Relaxed crystal structures

Mg3PtCu2 (P-3m1), relaxed in r2SCAN:
{"group": "P-3m1", "cell": {"a": 4.421, "c": 10.838}, "sites": [["Mg", "2c", 0, 0, 0.2503], ["Mg", "2d", "1/3", "2/3", 0.083], ["Mg", "2d", "1/3", "2/3", 0.583], ["Pt", "2d", "1/3", "2/3", 0.3329], ["Cu", "1a", 0, 0, 0], ["Cu", "1b", 0, 0, 0.5], ["Cu", "2d", "1/3", "2/3", 0.8332]]}

Sc3PtCu2 (P-3m1), relaxed in PBEsol:
{"group": "P-3m1", "cell": {"a": 4.559, "c": 11.191}, "sites": [["Sc", "2c", 0, 0, 0.2486], ["Sc", "2d", "1/3", "2/3", 0.0831], ["Sc", "2d", "1/3", "2/3", 0.5843], ["Pt", "2d", "1/3", "2/3", 0.3353], ["Cu", "1a", 0, 0, 0], ["Cu", "1b", 0, 0, 0.5], ["Cu", "2d", "1/3", "2/3", 0.8387]]}

Pt5Cu2Ge (Pbam), relaxed in r2SCAN:
{"group": "Pbam", "cell": {"a": 5.409, "b": 10.513, "c": 4.02}, "sites": [["Pt", "2a", 0, 0, 0], ["Pt", "4g", 0.067, 0.2626, 0], ["Pt", "4h", 0.1978, 0.6067, 0.5], ["Cu", "4h", 0.1811, 0.8598, 0.5], ["Ge", "2c", 0, 0.5, 0]]}

Pt5Cu2Ge (Cmmm), relaxed in r2SCAN:
{"group": "Cmmm", "cell": {"a": 8.072, "b": 7.187, "c": 3.941}, "sites": [["Ge", "2a", 0, 0, 0], ["Cu", "4h", 0.275, 0, 0.5], ["Pt", "2b", 0.5, 0, 0], ["Pt", "4e", 0.25, 0.25, 0], ["Pt", "4j", 0, 0.2199, 0.5]]}

Pt3CuZn4 (I4/mmm), relaxed in r2SCAN:
{"group": "I4/mmm", "cell": {"a": 3.964, "c": 14.067}, "sites": [["Pt", "2a", 0, 0, 0], ["Pt", "4e", 0, 0, 0.2504], ["Cu", "2b", 0, 0, 0.5], ["Zn", "8g", 0, 0.5, 0.1241]]}

Hf2PtCu (Fm-3m), relaxed in r2SCAN:
{"group": "Fm-3m", "cell": {"a": 6.547}, "sites": [["Hf", "8c", 0.25, 0.25, 0.25], ["Pt", "4a", 0, 0, 0], ["Cu", "4b", 0.5, 0.5, 0.5]]}

Ho4PtCu3 (Pm), relaxed in r2SCAN:
{"group": "Pm", "cell": {"a": 5.368, "b": 4.439, "c": 7.046, "beta": 89.72}, "sites": [["Ho", "1a", 0, 0, 0], ["Ho", "1a", 0.2278, 0, 0.4998], ["Ho", "1b", 0.5011, 0.5, 0.8711], ["Ho", "1b", 0.7193, 0.5, 0.3627], ["Pt", "1a", 0.5022, 0, 0.1461], ["Cu", "1a", 0.7408, 0, 0.6508], ["Cu", "1b", 0.2199, 0.5, 0.2238], ["Cu", "1b", 0.9875, 0.5, 0.711]]}

Ho4PtCu3 (Im-3m), relaxed in r2SCAN:
{"group": "Im-3m", "cell": {"a": 6.855}, "sites": [["Ho", "8c", 0.25, 0.25, 0.25], ["Pt", "2a", 0, 0, 0], ["Cu", "6b", 0, 0.5, 0.5]]}
